Relaxed crystal structures

Li2PbGeS4 (I-42m), relaxed in r2SCANh:
{"group": "I-42m", "cell": {"a": 6.517, "c": 7.841}, "sites": [["Li", "4d", 0, 0.5, 0.25], ["Pb", "2a", 0, 0, 0], ["Ge", "2b", 0, 0, 0.5], ["S", "8i", 0.1965, 0.1965, 0.3385]]}

Li3BiS4 (I-42m), relaxed in r2SCANh:
{"group": "I-42m", "cell": {"a": 5.684, "c": 11.068}, "sites": [["Li", "4d", 0, 0.5, 0.25], ["Li", "2a", 0, 0, 0], ["Bi", "2b", 0, 0, 0.5], ["S", "8i", 0.2477, 0.2477, 0.3708]]}

Li3CuS4 (I-42m), relaxed in r2SCANh:
{"group": "I-42m", "cell": {"a": 6.246, "c": 8.174}, "sites": [["Li", "4d", 0, 0.5, 0.25], ["Li", "2a", 0, 0, 0], ["Cu", "2b", 0, 0, 0.5], ["S", "8i", 0.1244, 0.1244, 0.2588]]}
